Relaxed structures from a DFT study of the aqueous cleavage of the Si-N bond of Si(NH2)3-NH2 (a cluster model of silicon nitride) by water (helped by F⁻); 3 further explicit waters

They can include metastable forms and fragments. Learned potentials proposed many of the starting structures.

The reactants' complex (1 F, 16 H, 4 N, 4 O and 1 Si atoms, charge -1, singlet), relaxed in B3LYP-D4 in a continuum of water:
26
pbc="F F F"
N 2.103 0.336 -1.304
Si 0.59 -0.5 -1.246
N 0.163 -0.905 -2.858
N 0.841 -1.714 -0.03
N -0.777 0.385 -0.657
O 1.222 -0.322 2.474
F -0.264 1.79 1.897
O -2.541 0.675 2.622
O 1.653 2.737 0.328
O -2.757 -1.212 0.466
H 2.89 -0.036 -0.774
H 2.429 0.7 -2.198
H 0.845 -1.357 -3.464
H -0.776 -1.239 -3.067
H 0.032 -2.285 0.217
H 1.65 -2.325 -0.143
H -1.199 1.031 -1.324
H -0.637 0.883 0.232
H 1.132 -0.835 1.635
H 0.675 0.487 2.305
H -2.687 0.001 1.926
H -1.691 1.115 2.359
H 1.824 1.958 -0.25
H 0.931 2.429 0.932
H -3.574 -1.121 -0.047
H -2.075 -0.676 -0.034

The products' complex (1 F, 16 H, 4 N, 4 O and 1 Si atoms, charge -1, singlet), relaxed in B3LYP-D4 in a continuum of water:
26
pbc="F F F"
N 0.207 2.557 -0.73
Si 0.643 1.321 0.403
N 1.811 1.897 1.517
N -0.659 0.784 1.408
N -1.702 -1.047 -1.638
O 0.445 -1.601 2.64
F 1.895 -2.09 0.475
O 1.08 0.077 -0.578
O -2.33 1.681 -1.841
O 0.536 -3.888 -0.818
H 0.794 2.643 -1.561
H 0.037 3.489 -0.352
H 2.597 2.452 1.185
H 2.089 1.322 2.31
H -1.479 0.398 0.941
H -0.968 1.421 2.142
H -0.723 -0.931 -1.356
H -2.166 -1.59 -0.907
H 0.01 -0.778 2.313
H 1.02 -1.859 1.876
H -1.712 -1.618 -2.485
H 1.425 -0.772 -0.158
H -1.487 2.04 -1.473
H -2.193 0.695 -1.801
H 1.052 -3.192 -0.322
H -0.22 -3.411 -1.19

An intermediate (1 F, 16 H, 4 N, 4 O and 1 Si atoms, charge -1, singlet), relaxed in B3LYP-D4 in a continuum of water:
26
pbc="F F F"
N -0.834 -0.192 -0.978
Si -0.342 1.228 -0.048
N 1.231 1.934 -0.431
N -1.179 1.658 1.408
N 0.717 -0.129 1.114
O -1.267 2.295 -1.08
F 1.653 -2.02 -0.744
O 2.556 0.039 -2.109
O -2.352 -1.881 0.549
O -0.081 -3.617 0.394
H 0.085 -0.697 1.684
H -1.286 0.028 -1.864
H 1.944 1.958 0.297
H 1.2 2.848 -0.881
H -1.034 1.236 2.319
H -2.006 2.246 1.387
H 1.241 -0.797 0.519
H 1.377 0.308 1.761
H 2.254 -0.785 -1.644
H -1.288 3.212 -0.773
H -0.1 -0.882 -1.151
H 2.103 0.756 -1.595
H -1.854 -1.199 -0.008
H -2.443 -1.467 1.421
H 0.582 -3.02 -0.049
H -0.88 -3.059 0.502

An intermediate (1 F, 16 H, 4 N, 4 O and 1 Si atoms, charge -1, singlet), relaxed in B3LYP-D4 in a continuum of water:
26
pbc="F F F"
N -0.658 -0.49 -1.044
Si -0.303 1.203 -0.71
N 1.115 1.972 -1.354
N 0.941 0.456 0.783
N -1.203 1.971 0.604
O 1.653 -1.955 -1.664
F -0.44 -1.802 1.771
O 1.526 -3.182 0.886
O -2.483 -0.144 2.022
O -1.365 1.742 -1.992
H 0.837 -1.391 -1.558
H -1.439 -0.641 -1.68
H 2.059 1.827 -1.012
H 1.114 2.346 -2.298
H 1.276 1.167 1.438
H 0.464 -0.284 1.327
H -0.678 2.343 1.394
H -2.113 0.624 1.513
H -1.329 2.695 -2.153
H 1.684 -2.448 -0.815
H 1.253 -4.111 0.865
H 0.734 -2.68 1.251
H -1.757 -0.816 1.966
H -1.881 2.672 0.311
H 1.773 0.017 0.379
H -0.782 -1.092 -0.227
